Relaxed structures: R-3m Bi(0001) on Im-3m W(110)

4 cells of Bi(0001) on 10 of W(110), with [1-210] along [1-10]; the film is strained by +0.8% and −1.2% in the plane and +0.6% along its normal. The learned potential PET-MAD placed the film on the substrate, for up to three pairs of terminations. DFT then relaxed up to 6 Å on each side of the interface, with the rest of the substrate held and the rest of the film rigid, and the same atoms of each slab alone.

The interface (Bi24W60), relaxed in r2SCAN+rVV10:
84
Lattice="-3.6475 2.5792 0 -9.1188 -12.8959 0 0 0 38.4" pbc="T T F"
W -10.942 -11.604 7.525
W -8.206 -11.604 7.525
W -9.118 -9.024 7.525
W -6.382 -9.024 7.525
W -7.294 -6.445 7.525
W -4.559 -6.445 7.525
W -5.47 -3.866 7.525
W -2.735 -3.866 7.525
W -3.647 -1.287 7.525
W -0.911 -1.287 7.525
W -9.118 -12.895 9.676
W -10.03 -10.315 9.676
W -7.294 -10.315 9.676
W -8.206 -7.736 9.676
W -5.47 -7.736 9.676
W -6.382 -5.157 9.676
W -3.646 -5.157 9.676
W -4.558 -2.578 9.676
W -1.822 -2.578 9.676
W -2.734 0.001 9.676
W -8.207 -11.606 11.904
W -9.119 -9.027 11.904
W -6.383 -9.027 11.904
W -7.295 -6.448 11.904
W -4.559 -6.448 11.904
W -5.471 -3.869 11.904
W -2.736 -3.869 11.904
W -3.647 -1.29 11.904
W -0.912 -1.29 11.904
W -1.824 1.29 11.904
W -10.031 -10.315 14.142
W -7.296 -10.316 14.141
W -5.473 -7.738 14.143
W -6.385 -5.16 14.144
W -3.65 -5.16 14.14
W -4.559 -2.578 14.139
W -1.823 -2.577 14.144
W -2.736 0.002 14.143
W -0.001 0.001 14.147
W -8.208 -7.737 14.152
W -8.214 -11.611 16.369
W -9.117 -9.02 16.373
W -6.382 -9.022 16.403
W -7.303 -6.457 16.379
W -4.558 -6.445 16.386
W -5.467 -3.863 16.377
W -2.741 -3.875 16.371
W -3.653 -1.294 16.383
W -0.91 -1.283 16.379
W -1.827 1.291 16.394
W -10.016 -10.289 18.532
W -7.315 -10.34 18.536
W -3.653 -5.163 18.549
W -9.12 -12.883 18.6
W -8.203 -7.721 18.629
W -5.461 -7.72 18.555
W -6.375 -5.149 18.562
W -4.557 -2.575 18.554
W -1.829 -2.586 18.553
W -2.754 -0.016 18.567
Bi -10.944 -11.483 20.975
Bi -6.552 -9.118 21.018
Bi -6.209 -4.672 21.298
Bi -2.071 -2.732 21.327
Bi -9.366 -9.208 22.751
Bi -4.699 -2.586 22.895
Bi -5.165 -7.092 22.963
Bi -0.585 -0.671 23.053
Bi -8.176 -11.352 25.087
Bi -7.808 -6.952 25.124
Bi -3.671 -4.987 25.186
Bi -3.173 -0.424 25.15
Bi -10.824 -11.234 26.809
Bi -6.721 -9.3 26.809
Bi -6.264 -4.786 26.809
Bi -2.161 -2.852 26.809
Bi -9.319 -9.101 29.359
Bi -5.216 -7.166 29.359
Bi -4.76 -2.653 29.359
Bi -0.657 -0.719 29.359
Bi -8.265 -11.482 30.965
Bi -7.809 -6.968 30.965
Bi -3.705 -5.034 30.965
Bi -3.249 -0.52 30.965

The strained slab of R-3m Bi(0001) alone (Bi24), relaxed in r2SCAN+rVV10:
24
Lattice="-3.6475 2.5792 0 -9.1188 -12.8959 0 0 0 23.04" pbc="T T F"
Bi -10.79 -11.167 6.566
Bi -6.685 -9.232 6.563
Bi -6.23 -4.719 6.562
Bi -2.128 -2.785 6.564
Bi -9.278 -9.03 8.19
Bi -5.174 -7.095 8.19
Bi -4.721 -2.583 8.191
Bi -0.617 -0.649 8.191
Bi -8.244 -11.435 10.697
Bi -7.788 -6.922 10.697
Bi -3.684 -4.987 10.698
Bi -3.229 -0.474 10.698
Bi -10.838 -11.236 12.309
Bi -6.734 -9.301 12.309
Bi -6.279 -4.788 12.309
Bi -2.175 -2.853 12.309
Bi -9.333 -9.102 14.859
Bi -5.23 -7.168 14.859
Bi -4.774 -2.654 14.859
Bi -0.671 -0.72 14.859
Bi -8.279 -11.483 16.466
Bi -7.823 -6.97 16.466
Bi -3.719 -5.035 16.466
Bi -3.263 -0.522 16.466
